Relaxed surfaces of TbFe2Ge2 (I4/mmm)

Miller indices refer to the conventional cell with roughly a = 3.9 Å, c = 10.9 Å. A slab's termination, or an adsorbate's site, needn't be the most stable one. Unless it was free, the lattice is the bulk crystal's, which may come from another functional.

A (001) slab (12 Fe, 12 Ge and 6 Tb atoms, net moment 31.1 μB), relaxed in r2SCAN:
30
Lattice="3.9228 0 0 0 7.8457 0 0 0 31.6871" pbc="T T F"
Tb 0 0.005 8.049
Ge 1.961 1.996 8.845
Ge 1.961 5.858 8.849
Fe 0 1.957 10.389
Fe 1.961 3.924 10.355
Fe 0 5.895 10.39
Fe 1.961 0.007 10.456
Ge 0 0.002 11.901
Ge 0 3.925 11.85
Tb 1.961 1.968 13.11
Tb 1.961 5.881 13.116
Ge 0 0 14.392
Ge 0 3.922 14.352
Fe 1.961 0.018 15.847
Fe 1.961 3.907 15.836
Fe 0 5.867 15.84
Fe 0 1.978 15.851
Ge 1.961 1.963 17.335
Ge 1.961 5.884 17.295
Tb 0 0.004 18.571
Tb 0 3.916 18.577
Ge 1.961 1.959 19.837
Ge 1.961 5.882 19.786
Fe 0 5.878 21.231
Fe 0 1.96 21.332
Fe 1.961 3.927 21.298
Fe 1.961 7.835 21.297
Ge 0 0.027 22.838
Ge 0 3.888 22.842
Tb 1.961 5.879 23.638

A (001) slab (6 Fe, 6 Ge and 3 Tb atoms, net moment 15.2 μB), relaxed in r2SCAN with the first 5 atoms held:
15
Lattice="3.9228 0 0 0 3.9228 0 0 0 30.4427" pbc="T T F"
Ge 1.961 1.961 13.126
Fe 1.961 0 14.599
Fe 0 1.961 14.599
Ge 0 0 16.073
Tb 1.961 1.961 17.317
Ge 0 0 7.833
Fe 1.961 0 9.198
Fe 0 1.961 9.198
Ge 1.961 1.961 10.62
Tb 0 0 11.891
Ge 0 0 18.562
Fe 1.961 0 20.05
Fe 0 1.961 20.05
Ge 1.961 1.961 21.674
Tb 0 0 22.409

A (103) slab (10 Fe, 10 Ge and 5 Tb atoms, net moment 26.4 μB), relaxed in r2SCAN:
25
Lattice="3.9228 0 0 -1.9614 8.0107 0 0 0 27.3584" pbc="T T F"
Ge 0 7.181 7.83
Fe 1.961 1.509 8.157
Tb 1.961 5.122 8.391
Ge 0 2.842 8.567
Fe 0 0.281 9.075
Fe 0 6.998 10.336
Ge 0 4.513 10.557
Tb 1.961 2.249 11.027
Ge 1.961 7.973 11.485
Fe 1.961 5.54 11.637
Fe 0 4.102 12.973
Ge 0 1.671 13.298
Tb 0 7.377 13.679
Ge 1.961 5.072 14.06
Fe 1.961 2.641 14.385
Fe 0 1.203 15.721
Ge 1.961 6.781 15.873
Tb 0 4.494 16.332
Ge 1.961 2.23 16.801
Fe 0 7.756 17.022
Fe 1.961 6.462 18.283
Ge 1.961 3.901 18.791
Tb 0 1.621 18.967
Fe 0 5.234 19.202
Ge 0 7.573 19.529

A (105) slab (24 Fe, 24 Ge and 12 Tb atoms, net moment 60.8 μB), relaxed in r2SCAN:
60
Lattice="3.9228 0 0 0 22.4255 0 0 0 26.7902" pbc="T T F"
Ge 1.961 2.213 7.644
Tb 0 0.177 7.885
Ge 0 13.379 8.239
Fe 1.961 4.383 8.542
Fe 0 15.723 8.573
Fe 0 2.963 9.131
Ge 0 5.553 9.281
Fe 1.961 14.322 9.252
Ge 1.961 16.855 9.293
Ge 0 9.963 9.542
Ge 1.961 21.268 9.547
Tb 1.961 7.827 9.647
Tb 0 19.07 9.753
Fe 1.961 1.371 10.048
Fe 0 12.213 10.286
Fe 0 22.058 10.948
Fe 1.961 10.705 10.997
Ge 0 2.046 11.378
Ge 1.961 13.18 11.36
Tb 1.961 4.387 11.5
Tb 0 15.56 11.518
Ge 0 6.695 11.609
Ge 1.961 17.886 11.661
Fe 0 9.151 11.934
Fe 1.961 20.376 11.905
Fe 1.961 7.358 12.932
Fe 0 18.655 12.918
Ge 0 21.082 13.222
Ge 1.961 9.766 13.267
Tb 1.961 0.966 13.376
Tb 0 12.086 13.414
Ge 0 3.286 13.524
Ge 1.961 14.396 13.568
Fe 0 5.694 13.858
Fe 1.961 16.823 13.872
Fe 1.961 3.901 14.856
Fe 0 15.101 14.886
Ge 0 17.591 15.129
Ge 1.961 6.357 15.181
Tb 0 8.665 15.29
Tb 1.961 19.918 15.272
Ge 1.961 11.006 15.413
Ge 0 22.298 15.431
Fe 0 2.347 15.793
Fe 1.961 13.42 15.842
Fe 1.961 0.839 16.504
Fe 0 11.681 16.742
Tb 1.961 16.407 17.037
Tb 0 5.225 17.143
Ge 1.961 3.089 17.248
Ge 0 14.21 17.243
Ge 1.961 7.499 17.509
Ge 0 18.623 17.498
Fe 0 21.155 17.538
Fe 1.961 10.089 17.66
Fe 0 8.668 18.248
Fe 1.961 19.755 18.217
Ge 1.961 22.098 18.551
Tb 1.961 12.875 18.905
Ge 0 10.839 19.147

A (102) slab (28 Fe, 28 Ge and 14 Tb atoms, net moment 71.8 μB), relaxed in r2SCAN:
70
Lattice="3.9228 0 0 0 26.8136 0 0 0 26.5134" pbc="T T F"
Tb 0 0.005 8.041
Ge 0 7.43 8.338
Fe 0 9.779 8.26
Fe 0 23.224 8.286
Ge 1.961 24.632 8.313
Ge 0 20.879 8.365
Ge 1.961 11.103 8.486
Tb 1.961 5.555 9.265
Fe 1.961 8.72 9.373
Tb 1.961 19.025 9.376
Fe 1.961 22.215 9.36
Fe 1.961 2.011 9.592
Ge 0 3.389 9.792
Ge 1.961 13.169 9.82
Fe 1.961 15.511 9.753
Ge 0 16.843 9.967
Ge 1.961 26.495 10.135
Fe 0 1.046 10.822
Fe 0 7.799 10.823
Tb 0 11.106 10.872
Fe 0 14.409 10.87
Fe 0 21.203 10.863
Tb 0 24.442 10.959
Ge 0 5.408 11.512
Ge 0 18.834 11.645
Ge 1.961 8.958 11.795
Ge 1.961 22.317 11.82
Fe 1.961 13.389 12.316
Tb 1.961 3.284 12.365
Fe 1.961 6.609 12.391
Tb 1.961 16.657 12.458
Fe 1.961 20.003 12.535
Fe 1.961 26.689 12.542
Ge 1.961 11.047 13.182
Ge 0 1.142 13.252
Ge 0 14.435 13.331
Ge 1.961 24.34 13.262
Fe 0 5.479 13.979
Fe 0 25.607 13.972
Tb 0 8.826 14.056
Fe 0 18.873 14.122
Tb 0 22.198 14.148
Fe 0 12.093 14.197
Ge 0 3.165 14.693
Ge 0 16.524 14.718
Ge 1.961 6.648 14.868
Ge 1.961 20.075 15.002
Tb 1.961 1.04 15.554
Fe 1.961 11.073 15.644
Tb 1.961 14.376 15.641
Fe 1.961 4.28 15.65
Fe 1.961 17.683 15.691
Fe 1.961 24.436 15.691
Ge 0 25.801 16.379
Ge 1.961 8.639 16.547
Ge 0 12.313 16.694
Ge 1.961 22.093 16.721
Fe 0 9.971 16.76
Fe 0 23.472 16.922
Tb 0 6.457 17.137
Fe 0 16.762 17.14
Fe 0 3.267 17.154
Tb 0 19.927 17.249
Ge 0 14.38 18.027
Ge 1.961 4.603 18.148
Ge 0 0.851 18.201
Fe 1.961 2.258 18.227
Ge 1.961 18.052 18.176
Fe 1.961 15.704 18.253
Tb 1.961 25.477 18.472
